Relaxed point defects in GaZn2NO2 (Cmc21)

Each is one defect in a periodic cell, named by the atoms that it adds and removes. Nearby atoms may have rearranged, and its site needn't be the most stable one. Unless it was free, the lattice is the bulk crystal's, which may come from another functional.

One interstitial N atom (Ga12N13O24Zn24, charge +1, atomic moments summing to 1.5 μB), loosely relaxed in r2SCAN:
73
Lattice="-9.6126 0 0 -4.8063 -8.3797 0 0 0 10.4171" pbc="T T T"
Zn -8.009 -6.538 0.021
Zn -4.806 -6.542 0.02
Ga -9.637 -3.8 0.013
Ga -3.178 -3.799 0.008
Zn -8.035 -0.974 0.02
Zn -4.769 -0.972 0.018
Zn -1.598 -0.987 0.039
N -9.628 -3.807 1.915
N -6.411 -3.822 1.879
N -3.193 -3.809 1.911
O -11.222 -6.472 2
O -8.01 -6.494 2.019
O -4.819 -6.497 2.017
O -8.049 -0.909 1.972
O -4.775 -0.912 1.971
O -1.607 -0.939 2.009
Zn -6.414 -1.908 2.408
Ga -8.03 -4.645 2.532
Ga -4.79 -4.648 2.527
Zn -12.815 -7.463 2.64
Zn -9.629 -7.464 2.637
Ga -11.217 -4.632 2.597
Zn -3.207 -1.952 2.593
Zn -9.621 -1.949 2.593
Zn -6.417 -7.488 2.657
O -6.407 -1.797 4.403
N -11.211 -4.595 4.514
N -8.003 -4.587 4.465
N -4.804 -4.594 4.458
O -12.826 -7.45 4.609
O -6.408 -7.501 4.63
O -9.597 -7.449 4.606
O -3.207 -1.95 4.616
O -9.602 -1.948 4.615
Ga -6.4 -3.646 4.812
Zn -11.211 -6.459 5.177
Zn -7.983 -6.442 5.173
Zn -4.829 -6.446 5.17
Ga -9.599 -3.789 5.178
Ga -3.21 -3.794 5.177
Zn -1.598 -0.969 5.249
Zn -8.01 -0.925 5.194
Zn -4.799 -0.924 5.192
N -6.371 -3.189 6.704
N -9.604 -3.845 7.106
N -3.224 -3.85 7.105
O -8.024 -6.553 7.204
O -4.799 -6.563 7.2
O -11.22 -6.472 7.209
O -1.605 -0.99 7.22
O -8.066 -0.896 7.178
O -4.755 -0.886 7.176
N -6.417 -4.279 7.378
Zn -12.801 -7.467 7.845
Zn -9.634 -7.461 7.845
Zn -6.417 -7.534 7.84
Ga -11.22 -4.628 7.788
Zn -9.608 -1.982 7.788
Zn -3.222 -1.983 7.779
Ga -8.201 -4.815 7.909
Ga -4.627 -4.826 7.907
Zn -6.409 -1.603 7.882
N -11.214 -4.62 9.705
O -12.805 -7.513 9.81
O -9.624 -7.511 9.811
O -6.41 -7.522 9.816
N -8.046 -4.662 9.778
N -4.771 -4.666 9.775
O -9.612 -1.976 9.803
O -6.405 -1.978 9.803
O -3.197 -1.975 9.797
Zn -11.213 -6.479 10.4
Ga -6.407 -3.841 10.369

One interstitial N atom (Ga12N13O24Zn24, charge +3), loosely relaxed in r2SCAN:
73
Lattice="-9.6126 0 0 -4.8063 -8.3797 0 0 0 10.4171" pbc="T T T"
Zn -11.222 -6.439 0.023
Zn -4.783 -6.446 0.038
Ga -3.201 -3.755 0.017
Zn -8.008 -0.906 0.058
Zn -4.779 -0.937 0.1
Zn -1.613 -0.939 0.083
N -9.672 -3.753 1.837
N -6.399 -3.775 1.896
N -3.22 -3.786 1.933
O -8.016 -6.477 1.976
O -11.211 -6.439 2.043
Ga -8.044 -4.628 1.962
O -8.011 -0.898 2.032
O -4.816 -6.441 2.055
O -4.816 -0.914 2.071
O -1.61 -0.913 2.053
Zn -9.602 -1.914 2.548
Zn -12.818 -7.433 2.643
Zn -9.624 -7.442 2.628
Zn -6.408 -7.444 2.621
Ga -11.23 -4.602 2.563
Ga -4.813 -4.609 2.585
Zn -6.431 -1.92 2.575
Zn -3.21 -1.93 2.595
N -8.29 -4.536 4.233
N -11.202 -4.593 4.5
N -4.772 -4.598 4.519
O -9.589 -7.463 4.626
O -6.353 -7.512 4.617
O -12.788 -7.449 4.623
O -9.569 -1.917 4.601
O -6.419 -1.938 4.628
O -3.196 -1.938 4.633
N -7.524 -5.089 4.886
Zn -11.196 -6.455 5.214
Zn -4.767 -6.465 5.222
Ga -3.176 -3.778 5.204
Zn -1.58 -0.969 5.237
Zn -4.803 -0.93 5.234
Zn -7.99 -0.882 5.278
Ga -9.934 -3.557 5.36
Ga -5.981 -3.537 5.429
Zn -7.967 -7.069 5.534
N -3.203 -3.797 7.113
O -11.213 -6.455 7.216
O -4.808 -6.456 7.229
N -9.608 -3.779 7.163
N -6.386 -3.767 7.213
O -8.005 -0.896 7.232
O -4.802 -0.909 7.203
O -1.613 -0.906 7.2
O -8.011 -6.483 7.359
Ga -11.241 -4.639 7.826
Ga -8.007 -4.609 7.844
Zn -9.608 -1.873 7.831
Zn -3.207 -1.932 7.821
Zn -9.691 -7.482 7.93
Zn -6.333 -7.484 7.938
Zn -12.813 -7.436 7.889
Ga -4.758 -4.649 7.863
Zn -6.416 -1.86 7.874
N -11.241 -4.591 9.718
N -8.009 -4.566 9.78
N -4.787 -4.592 9.753
O -9.615 -1.884 9.815
O -3.201 -1.923 9.831
O -12.812 -7.452 9.851
O -9.637 -7.482 9.872
O -6.374 -7.478 9.878
O -6.396 -1.891 9.854
Zn -8.006 -6.51 10.297
Ga -9.677 -3.713 10.317
Ga -6.353 -3.721 10.359

One interstitial N atom (Ga12N13O24Zn24, charge -1), loosely relaxed in r2SCAN:
73
Lattice="-9.6126 0 0 -4.8063 -8.3797 0 0 0 10.4171" pbc="T T T"
Ga -9.597 -3.741 0.01
Zn -4.777 -0.919 0.041
Zn -8.001 -0.849 0.06
Zn -1.546 -0.766 0.131
O -5.297 -7.102 1.209
N -9.608 -3.784 1.921
N -6.396 -3.805 1.906
N -3.213 -3.823 1.905
O -8.043 -6.454 2.031
O -11.199 -6.45 2.011
O -7.971 -0.914 2.035
O -4.817 -0.917 2.02
O -1.673 -0.978 2.102
N -4.811 -6.543 2.489
Zn -9.628 -7.455 2.628
Ga -4.809 -4.661 2.61
Ga -11.215 -4.603 2.589
Ga -8.003 -4.606 2.583
Zn -6.399 -1.957 2.589
Zn -3.258 -1.99 2.596
Zn -9.609 -1.905 2.568
Zn -12.76 -7.465 2.746
Zn -6.541 -7.517 2.825
N -11.199 -4.565 4.513
N -8 -4.566 4.505
N -4.79 -4.549 4.549
O -9.616 -7.478 4.61
O -9.585 -1.929 4.6
O -6.385 -1.925 4.616
O -3.224 -1.936 4.618
O -12.747 -7.487 4.77
O -6.477 -7.508 4.84
Zn -4.804 -6.457 5.095
Zn -11.173 -6.414 5.21
Zn -8.063 -6.408 5.194
Ga -9.595 -3.76 5.205
Ga -6.397 -3.766 5.196
Ga -3.19 -3.768 5.211
Zn -1.596 -1.021 5.243
Zn -7.989 -0.972 5.263
Zn -4.797 -0.928 5.276
N -9.6 -3.757 7.126
N -6.418 -3.762 7.112
N -3.173 -3.757 7.122
O -11.169 -6.411 7.225
O -8.071 -6.398 7.194
O -4.794 -6.409 7.19
O -1.584 -0.974 7.198
O -8.002 -0.928 7.234
O -4.789 -0.885 7.255
Zn -6.449 -7.455 7.589
Zn -12.786 -7.43 7.722
Ga -4.794 -4.549 7.739
Ga -11.195 -4.574 7.812
Ga -8.008 -4.581 7.811
Zn -6.396 -1.914 7.828
Zn -9.601 -7.421 7.911
Zn -9.605 -1.913 7.864
Zn -3.184 -1.911 7.863
O -6.521 -7.504 9.521
O -12.731 -7.455 9.693
N -11.195 -4.554 9.729
N -7.997 -4.564 9.73
N -4.788 -4.502 9.655
O -6.398 -1.899 9.842
O -9.592 -7.441 9.874
Zn -4.818 -6.433 9.95
O -9.602 -1.881 9.878
O -3.156 -1.89 9.872
Zn -11.208 -6.423 10.401
Zn -7.919 -6.45 10.409
Ga -6.389 -3.755 10.41
Ga -3.188 -3.744 10.412

One interstitial N atom (Ga12N13O24Zn24, charge -3), loosely relaxed in r2SCAN:
73
Lattice="-9.6126 0 0 -4.8063 -8.3797 0 0 0 10.4171" pbc="T T T"
Ga -9.62 -3.788 0.032
Ga -3.196 -3.796 0.051
Zn -1.562 -0.9 0.171
O -4.77 -0.948 1.836
O -7.955 -6.449 1.927
N -6.41 -3.885 1.866
O -8.051 -0.915 1.854
O -11.249 -6.451 1.971
O -4.851 -6.464 1.985
N -9.615 -3.824 1.957
N -3.208 -3.846 1.967
O -1.572 -0.915 2.146
Zn -6.423 -1.944 2.308
Zn -9.603 -7.468 2.383
Zn -12.843 -7.486 2.536
Zn -3.233 -1.943 2.536
Ga -11.214 -4.662 2.646
Ga -7.999 -4.643 2.594
Ga -4.824 -4.638 2.606
Zn -9.534 -1.941 2.624
Zn -6.429 -7.425 2.695
O -9.439 -7.42 4.293
O -6.415 -2.108 4.263
O -12.93 -7.458 4.47
N -8.005 -4.622 4.511
N -4.798 -4.613 4.521
N -11.201 -4.683 4.56
O -3.202 -1.947 4.586
O -6.394 -7.486 4.659
O -9.498 -1.925 4.674
Zn -4.858 -0.926 5.03
Ga -6.407 -3.763 5.145
Zn -11.153 -6.727 5.24
Zn -8.022 -6.477 5.183
Zn -4.79 -6.46 5.209
Ga -9.603 -3.807 5.2
Ga -3.186 -3.81 5.196
Zn -1.558 -0.977 5.2
Zn -7.759 -0.894 5.263
N -6.163 -0.215 6.226
N -9.641 -3.781 7.112
N -3.218 -3.753 7.107
N -6.433 -3.734 7.082
O -8.084 -6.454 7.209
O -4.86 -6.411 7.233
O -1.621 -0.889 7.171
O -11.323 -6.273 7.323
Zn -6.373 -1.745 7.59
Zn -9.811 -7.578 7.655
Zn -12.803 -7.422 7.815
Zn -6.469 -7.437 7.826
Ga -8.032 -4.579 7.77
Ga -11.239 -4.535 7.848
Ga -4.828 -4.54 7.784
O -8.198 -0.924 7.836
Zn -9.731 -1.978 7.862
Zn -3.085 -1.98 7.907
O -4.63 -1.015 8.187
N -8.029 -4.57 9.687
N -4.802 -4.556 9.705
O -6.412 -7.488 9.812
N -11.218 -4.552 9.756
O -12.86 -7.374 9.87
O -9.641 -7.354 9.885
O -9.696 -1.977 9.917
O -6.45 -1.978 9.948
O -3.034 -1.998 10
Zn -8.042 -0.919 10.174
Zn -4.767 -0.936 10.181
Zn -8.02 -6.435 10.318
Zn -11.239 -6.419 10.353
Zn -4.847 -6.412 10.385
Ga -6.425 -3.778 10.375

One interstitial N atom (Ga12N13O24Zn24, charge +2, atomic moments summing to 0.7 μB), loosely relaxed in r2SCAN:
73
Lattice="-9.6126 0 0 -4.8063 -8.3797 0 0 0 10.4171" pbc="T T T"
Zn -8.001 -6.536 0.01
Zn -4.801 -6.548 0.033
Ga -9.638 -3.79 0.001
Ga -3.169 -3.79 0.013
Zn -8.044 -0.961 0.037
Zn -4.746 -0.958 0.039
Zn -1.593 -0.981 0.043
N -9.636 -3.807 1.901
N -6.416 -3.816 1.922
N -3.191 -3.803 1.91
O -11.225 -6.473 1.997
O -8.015 -6.496 2.004
O -4.818 -6.496 2.023
O -8.055 -0.905 1.984
O -4.774 -0.911 1.985
O -1.607 -0.937 2.008
Zn -6.417 -1.877 2.401
Ga -8.058 -4.66 2.515
Ga -4.772 -4.656 2.519
Zn -9.633 -7.46 2.637
Ga -11.221 -4.635 2.594
Zn -9.629 -1.952 2.591
Zn -3.2 -1.949 2.599
Zn -12.814 -7.459 2.651
Zn -6.421 -7.489 2.65
O -6.413 -1.813 4.428
N -11.222 -4.599 4.511
N -8.027 -4.598 4.461
N -4.809 -4.592 4.466
O -12.835 -7.451 4.624
O -9.604 -7.454 4.61
O -6.411 -7.499 4.624
Ga -6.423 -3.663 4.642
O -9.605 -1.95 4.614
O -3.209 -1.95 4.621
Zn -11.215 -6.46 5.174
Zn -7.989 -6.456 5.159
Zn -4.837 -6.448 5.164
Ga -9.619 -3.787 5.169
Ga -3.212 -3.788 5.175
Zn -1.599 -0.965 5.24
Zn -8.024 -0.925 5.185
Zn -4.792 -0.926 5.186
N -6.341 -3.222 6.717
N -9.61 -3.844 7.097
N -3.216 -3.847 7.104
O -8.012 -6.551 7.198
O -11.224 -6.486 7.208
O -4.817 -6.543 7.205
O -1.597 -0.992 7.213
O -8.036 -0.935 7.182
O -4.764 -0.915 7.179
N -6.406 -4.23 7.375
Zn -12.813 -7.481 7.829
Zn -9.632 -7.47 7.834
Ga -11.218 -4.64 7.785
Zn -9.615 -1.987 7.795
Zn -3.202 -1.985 7.79
Zn -6.417 -7.551 7.851
Ga -8.259 -4.845 7.914
Ga -4.554 -4.846 7.948
Zn -6.395 -1.521 7.949
N -11.212 -4.622 9.7
O -12.806 -7.512 9.793
O -9.617 -7.508 9.798
O -6.402 -7.517 9.816
N -4.778 -4.658 9.791
N -8.025 -4.647 9.761
O -9.606 -1.969 9.799
O -6.397 -1.973 9.828
O -3.192 -1.972 9.799
Zn -11.212 -6.482 10.399
Ga -6.403 -3.83 10.408

One interstitial N atom (Ga12N13O24Zn24, charge -2, atomic moments summing to 0.8 μB), loosely relaxed in r2SCAN:
73
Lattice="-9.6126 0 0 -4.8063 -8.3797 0 0 0 10.4171" pbc="T T T"
Ga -9.629 -3.781 0.009
Ga -3.207 -3.787 0.032
Zn -1.568 -0.903 0.114
O -4.79 -0.949 1.844
O -7.957 -6.447 1.935
N -6.411 -3.857 1.875
N -9.617 -3.815 1.932
N -3.208 -3.841 1.946
O -11.266 -6.455 1.953
O -4.821 -6.474 2.001
O -8.041 -0.905 1.962
O -1.571 -0.912 2.085
Zn -9.613 -7.456 2.375
Zn -6.413 -1.947 2.408
Zn -3.215 -1.942 2.506
Zn -12.823 -7.465 2.641
Ga -11.214 -4.655 2.624
Ga -8.007 -4.636 2.591
Ga -4.819 -4.634 2.597
Zn -6.424 -7.437 2.675
Zn -9.57 -1.95 2.651
O -9.484 -7.421 4.294
O -6.413 -2.055 4.363
N -11.193 -4.683 4.54
N -8.004 -4.622 4.508
N -4.798 -4.62 4.513
O -12.826 -7.487 4.593
O -6.379 -7.491 4.645
O -3.14 -1.971 4.55
O -9.527 -1.946 4.652
Zn -4.723 -0.954 5.007
Zn -8.018 -6.486 5.167
Zn -4.772 -6.472 5.21
Ga -9.605 -3.799 5.194
Ga -6.407 -3.775 5.155
Ga -3.179 -3.823 5.18
Zn -1.523 -0.974 5.228
Zn -11.097 -6.654 5.269
Zn -7.743 -0.915 5.378
N -5.887 -0.252 6.299
N -9.657 -3.791 7.109
N -3.243 -3.754 7.093
N -6.45 -3.737 7.087
O -8.083 -6.445 7.201
O -4.881 -6.405 7.228
O -1.663 -0.885 7.194
O -11.355 -6.311 7.307
O -8.246 -0.903 7.341
Zn -9.753 -7.507 7.734
Zn -6.418 -1.795 7.666
Zn -12.864 -7.432 7.825
Zn -6.477 -7.428 7.828
Ga -8.048 -4.581 7.773
Ga -11.263 -4.548 7.819
Ga -4.847 -4.547 7.784
Zn -9.73 -1.965 7.836
Zn -3.133 -1.976 7.883
O -4.698 -1.011 8.207
N -11.232 -4.552 9.731
N -8.035 -4.572 9.69
N -4.814 -4.56 9.707
O -6.413 -7.474 9.81
O -12.876 -7.448 9.823
O -9.652 -7.35 9.879
O -6.523 -1.967 9.867
O -9.653 -1.946 9.856
O -3.069 -1.981 9.967
Zn -4.81 -0.937 10.219
Zn -11.272 -6.422 10.34
Zn -8.02 -6.432 10.331
Zn -4.838 -6.42 10.391
Ga -6.437 -3.772 10.379
Zn -8.051 -0.922 10.395

One interstitial Zn atom (Ga12N12O24Zn25, charge +2), loosely relaxed in r2SCAN:
73
Lattice="-9.6126 0 0 -4.8063 -8.3797 0 0 0 10.4171" pbc="T T T"
Zn -11.21 -6.443 0.027
Zn -7.98 -6.444 0.031
Zn -4.829 -6.443 0.036
Ga -6.404 -3.813 0
Zn -8.013 -0.974 0.102
Zn -4.784 -0.971 0.088
N -9.602 -3.811 1.864
N -6.407 -3.823 1.911
N -3.214 -3.808 1.867
O -8.018 -6.468 2.043
O -4.8 -6.47 2.048
O -1.604 -0.9 1.952
O -11.217 -6.456 2.057
O -8.015 -0.93 2.083
O -4.802 -0.929 2.066
Ga -11.215 -4.575 2.524
Zn -9.661 -1.959 2.509
Zn -3.165 -1.955 2.513
Zn -12.819 -7.452 2.632
Zn -9.612 -7.455 2.624
Zn -6.412 -7.461 2.634
Ga -8.016 -4.613 2.583
Ga -4.798 -4.615 2.584
Zn -6.404 -1.97 2.56
N -11.212 -4.498 4.443
N -8.013 -4.594 4.503
N -4.794 -4.602 4.504
O -9.705 -1.979 4.544
O -3.111 -1.977 4.547
O -6.4 -7.475 4.617
O -6.393 -1.922 4.636
O -12.733 -7.528 4.696
O -9.665 -7.517 4.676
Zn -11.193 -6.287 4.968
Zn -8.144 -1.083 5.009
Zn -4.651 -1.056 5.058
Zn -8 -6.455 5.181
Zn -4.794 -6.463 5.183
Ga -9.606 -3.789 5.183
Ga -6.401 -3.806 5.188
Ga -3.204 -3.788 5.182
Zn -1.598 -0.923 5.254
Zn -11.24 -8.293 6.3
N -9.615 -3.802 7.097
N -6.41 -3.814 7.1
N -3.21 -3.799 7.097
O -11.223 -6.525 7.222
O -8.003 -6.455 7.195
O -4.823 -6.456 7.198
O -7.957 -0.86 7.17
O -1.61 -0.913 7.219
O -4.887 -0.849 7.164
Ga -11.219 -4.607 7.788
Ga -8.011 -4.614 7.791
Ga -4.811 -4.615 7.793
Zn -9.624 -1.942 7.778
Zn -3.213 -1.939 7.776
Zn -6.417 -7.444 7.851
Zn -6.425 -2.052 7.911
Zn -12.972 -7.393 8.03
Zn -9.482 -7.38 8.016
N -11.211 -4.608 9.698
N -8.002 -4.607 9.702
N -4.807 -4.607 9.705
O -6.404 -7.468 9.816
O -9.587 -1.933 9.781
O -3.214 -1.935 9.777
O -12.819 -7.493 9.933
O -9.604 -7.489 9.922
O -6.402 -1.942 9.864
Ga -9.599 -3.788 10.37
Ga -3.207 -3.788 10.373
Zn -1.594 -0.945 10.395

One interstitial Zn atom (Ga12N12O24Zn25, charge +1, atomic moments summing to 0.7 μB), loosely relaxed in r2SCAN:
73
Lattice="-9.6126 0 0 -4.8063 -8.3797 0 0 0 10.4171" pbc="T T T"
Zn -11.211 -6.443 0.017
Zn -7.979 -6.442 0.028
Zn -4.832 -6.441 0.032
Ga -6.404 -3.808 0.002
Zn -8.016 -0.971 0.086
Zn -4.785 -0.968 0.074
N -9.603 -3.811 1.871
N -6.406 -3.824 1.911
N -3.213 -3.808 1.871
O -11.216 -6.457 2.043
O -8.01 -6.462 2.033
O -4.808 -6.464 2.038
O -4.8 -0.932 2.048
O -1.603 -0.901 1.956
O -8.015 -0.934 2.061
Ga -11.215 -4.583 2.531
Zn -9.655 -1.955 2.517
Zn -3.168 -1.952 2.52
Zn -12.824 -7.455 2.616
Zn -9.607 -7.457 2.611
Zn -6.411 -7.461 2.638
Ga -8.015 -4.614 2.589
Ga -4.799 -4.615 2.589
Zn -6.405 -1.966 2.559
N -8.013 -4.597 4.507
N -4.795 -4.602 4.507
N -11.213 -4.516 4.45
O -9.699 -1.98 4.547
O -3.12 -1.977 4.55
O -9.638 -7.509 4.64
O -6.404 -7.479 4.615
O -6.399 -1.942 4.612
O -12.775 -7.517 4.651
Zn -11.202 -6.322 4.964
Zn -8.137 -1.068 5.035
Zn -4.669 -1.049 5.064
Zn -8.003 -6.461 5.181
Zn -4.799 -6.466 5.183
Ga -9.608 -3.792 5.185
Ga -6.401 -3.805 5.189
Ga -3.203 -3.79 5.185
Zn -1.6 -0.926 5.255
Zn -11.234 -8.293 6.321
N -9.613 -3.802 7.1
N -6.409 -3.814 7.103
N -3.205 -3.8 7.1
O -11.22 -6.512 7.246
O -4.825 -6.45 7.202
O -7.996 -6.449 7.201
O -7.969 -0.866 7.193
O -4.86 -0.86 7.19
O -1.606 -0.915 7.22
Zn -6.413 -7.448 7.846
Ga -11.216 -4.608 7.791
Ga -8.01 -4.612 7.793
Ga -4.809 -4.612 7.793
Zn -9.619 -1.939 7.781
Zn -3.209 -1.937 7.779
Zn -6.418 -2.043 7.905
Zn -12.966 -7.391 8.024
Zn -9.481 -7.383 8.012
N -11.211 -4.601 9.703
N -8.003 -4.602 9.706
N -4.807 -4.603 9.706
O -6.406 -7.468 9.814
O -9.594 -1.936 9.79
O -3.209 -1.937 9.787
O -12.825 -7.485 9.934
O -9.601 -7.483 9.925
O -6.403 -1.944 9.864
Ga -9.601 -3.786 10.377
Ga -3.206 -3.785 10.377
Zn -1.595 -0.942 10.399

One interstitial Ga atom (Ga13N12O24Zn24, charge +3), loosely relaxed in r2SCAN:
73
Lattice="-9.6126 0 0 -4.8063 -8.3797 0 0 0 10.4171" pbc="T T T"
Zn -11.116 -6.418 0.025
Zn -7.976 -6.444 0.009
Ga -6.406 -3.832 0.014
Zn -4.941 -6.396 0.069
Zn -8.024 -1.062 0.081
Zn -4.759 -0.966 0.051
N -9.592 -3.835 1.841
N -6.391 -3.846 1.917
N -3.215 -3.812 1.87
O -7.972 -6.452 2.015
O -4.765 -0.917 2.019
O -1.628 -0.876 1.951
O -4.836 -6.461 2.069
O -11.155 -6.446 2.088
Zn -12.805 -7.414 2.15
O -8.004 -0.963 2.193
Zn -9.769 -2.011 2.449
Ga -11.21 -4.552 2.527
Zn -6.275 -2.012 2.5
Zn -3.166 -1.961 2.539
Zn -9.525 -7.463 2.595
Ga -8.005 -4.612 2.589
Ga -4.789 -4.622 2.615
Zn -6.418 -7.462 2.697
Zn -8.069 -1.05 4.279
N -11.202 -4.497 4.448
N -7.996 -4.572 4.503
N -4.781 -4.624 4.53
O -9.688 -1.967 4.518
O -9.56 -7.484 4.605
O -3.133 -1.955 4.567
O -6.362 -1.909 4.618
O -6.336 -7.466 4.662
Zn -11.08 -6.332 4.751
O -12.609 -7.61 4.95
Zn -4.665 -0.983 5.097
Zn -4.737 -6.473 5.248
Zn -7.948 -6.431 5.182
Ga -9.589 -3.766 5.182
Ga -6.388 -3.781 5.193
Ga -3.196 -3.78 5.175
Zn -1.571 -0.93 5.246
Ga -11.639 -8.288 6.415
O -5.208 -0.708 7.036
N -9.633 -3.809 7.097
N -6.419 -3.806 7.105
N -3.221 -3.817 7.088
O -8.019 -6.452 7.193
O -1.626 -0.909 7.214
O -11.316 -6.611 7.323
O -4.808 -6.463 7.268
O -7.985 -0.781 7.555
Zn -6.44 -7.439 7.834
Ga -11.231 -4.654 7.755
Ga -8.021 -4.614 7.785
Ga -4.826 -4.605 7.794
Zn -3.083 -2.026 7.806
Zn -9.615 -1.938 7.759
Zn -9.517 -7.378 7.97
Zn -6.431 -2.082 7.969
Zn -13.063 -7.299 8.346
N -11.22 -4.62 9.674
N -7.999 -4.606 9.695
N -4.808 -4.605 9.705
O -6.408 -7.481 9.799
O -3.208 -1.952 9.76
O -9.614 -1.948 9.8
O -9.581 -7.498 9.888
O -6.385 -1.959 9.921
O -12.824 -7.487 10.243
Ga -9.607 -3.808 10.346
Ga -3.206 -3.805 10.376
Zn -1.608 -0.941 10.397

One interstitial Ga atom (Ga13N12O24Zn24, charge +1), relaxed in r2SCAN:
73
Lattice="-9.6126 0 0 -4.8063 -8.3797 0 0 0 10.4171" pbc="T T T"
Zn -4.825 -0.935 0.032
O -6.424 -7.527 0.228
Zn -8.073 -6.261 0.193
Zn -1.438 -1.159 0.434
N -9.6 -3.743 1.847
O -11.207 -6.386 1.947
N -6.39 -3.741 1.863
N -3.187 -3.747 1.857
O -7.967 -0.851 1.951
O -4.804 -0.86 1.981
O -4.744 -6.382 2.077
O -8.063 -6.366 2.178
Zn -6.393 -7.368 2.374
O -1.57 -0.932 2.385
Zn -12.765 -7.407 2.618
Zn -9.686 -7.419 2.628
Ga -11.198 -4.545 2.556
Ga -7.997 -4.482 2.589
Ga -4.79 -4.535 2.563
Zn -9.458 -1.94 2.611
Zn -6.396 -1.89 2.581
Zn -3.287 -1.937 2.598
N -11.193 -4.524 4.48
N -7.997 -4.462 4.474
N -4.8 -4.514 4.471
O -9.66 -7.453 4.583
O -12.778 -7.442 4.589
O -9.489 -1.914 4.575
O -6.389 -1.88 4.587
O -3.267 -1.922 4.582
Zn -8.106 -6.338 4.939
Zn -1.567 -1.01 4.869
O -6.42 -7.417 5.012
Zn -4.723 -6.37 5.04
Zn -11.211 -6.381 5.181
Ga -9.596 -3.72 5.21
Ga -6.391 -3.717 5.178
Ga -3.196 -3.746 5.176
Zn -4.809 -0.895 5.244
Zn -7.961 -0.886 5.264
O -1.53 -1.032 6.882
Ga -6.49 -7.467 7.042
O -8.107 -6.317 6.965
O -4.847 -6.451 7.133
N -6.398 -3.762 7.092
N -3.212 -3.8 7.094
N -9.612 -3.748 7.118
O -11.235 -6.425 7.203
O -7.992 -0.867 7.23
O -4.798 -0.877 7.215
Zn -3.164 -1.919 7.644
Ga -8.007 -4.569 7.744
Zn -12.849 -7.402 7.825
Zn -9.606 -7.376 7.759
Ga -11.206 -4.576 7.767
Ga -4.82 -4.601 7.766
Zn -9.607 -1.879 7.758
Zn -6.396 -1.905 7.758
Zn -7.396 -8.163 9.078
N -11.196 -4.553 9.682
N -7.984 -4.56 9.678
N -4.79 -4.575 9.687
O -12.812 -7.423 9.801
O -9.515 -7.441 9.807
O -9.591 -1.892 9.809
O -6.381 -1.903 9.778
O -3.108 -1.826 9.829
Zn -11.198 -6.415 10.347
Ga -9.59 -3.749 10.348
Zn -4.788 -6.418 10.414
Ga -3.184 -3.752 10.361
Ga -6.383 -3.74 10.368
Zn -7.968 -0.894 10.395

One interstitial Ga atom (Ga13N12O24Zn24, charge +2, atomic moments summing to 0.7 μB), loosely relaxed in r2SCAN:
73
Lattice="-9.6126 0 0 -4.8063 -8.3797 0 0 0 10.4171" pbc="T T T"
Zn -7.963 -0.905 0.011
Zn -8.039 -6.266 0.135
Zn -4.852 -0.958 0.091
Zn -1.419 -1.112 0.368
O -11.185 -6.396 1.941
N -9.598 -3.736 1.873
N -6.393 -3.743 1.867
N -3.181 -3.741 1.867
O -4.752 -6.389 2.025
O -7.985 -0.873 1.978
O -4.8 -0.87 2.023
O -8.04 -6.377 2.123
Zn -6.385 -7.362 2.316
O -1.575 -0.898 2.301
Ga -4.79 -4.533 2.541
Zn -12.761 -7.411 2.566
Zn -9.66 -7.416 2.63
Ga -11.194 -4.554 2.551
Ga -7.995 -4.494 2.587
Zn -9.503 -1.927 2.643
Zn -6.406 -1.899 2.591
Zn -3.253 -1.928 2.609
O -12.767 -7.464 4.549
N -11.192 -4.538 4.473
N -8.002 -4.486 4.487
N -4.798 -4.513 4.456
O -9.641 -7.459 4.6
O -9.557 -1.895 4.637
O -6.401 -1.894 4.596
O -3.234 -1.918 4.622
O -6.399 -7.407 5.02
Zn -4.667 -6.365 4.978
Zn -8.121 -6.346 4.973
Zn -1.596 -0.992 4.998
Zn -11.218 -6.394 5.15
Ga -3.188 -3.768 5.168
Ga -9.605 -3.73 5.205
Ga -6.391 -3.728 5.178
Zn -4.822 -0.914 5.226
Zn -7.968 -0.894 5.255
Ga -6.394 -7.326 6.954
O -8.031 -6.388 7.117
O -4.798 -6.427 7.146
N -6.394 -3.77 7.092
N -3.201 -3.822 7.083
N -9.612 -3.745 7.116
O -11.249 -6.407 7.175
O -8.02 -0.87 7.22
O -4.812 -0.878 7.209
O -1.627 -0.818 7.228
Zn -9.693 -7.384 7.73
Zn -3.265 -1.998 7.653
Zn -12.818 -7.42 7.842
Ga -11.2 -4.575 7.784
Ga -4.812 -4.579 7.784
Ga -8.002 -4.543 7.778
Zn -9.612 -1.884 7.793
Zn -6.426 -1.908 7.765
Zn -7.575 -8.28 8.987
N -11.185 -4.557 9.694
N -4.778 -4.554 9.695
N -7.984 -4.538 9.691
O -9.463 -7.492 9.761
O -12.773 -7.435 9.808
O -9.573 -1.898 9.814
O -6.384 -1.901 9.777
O -3.124 -1.818 9.81
O -6.419 -7.518 10.356
Zn -11.164 -6.422 10.351
Zn -4.755 -6.411 10.368
Ga -9.585 -3.742 10.378
Ga -6.38 -3.733 10.376
Ga -3.171 -3.748 10.377
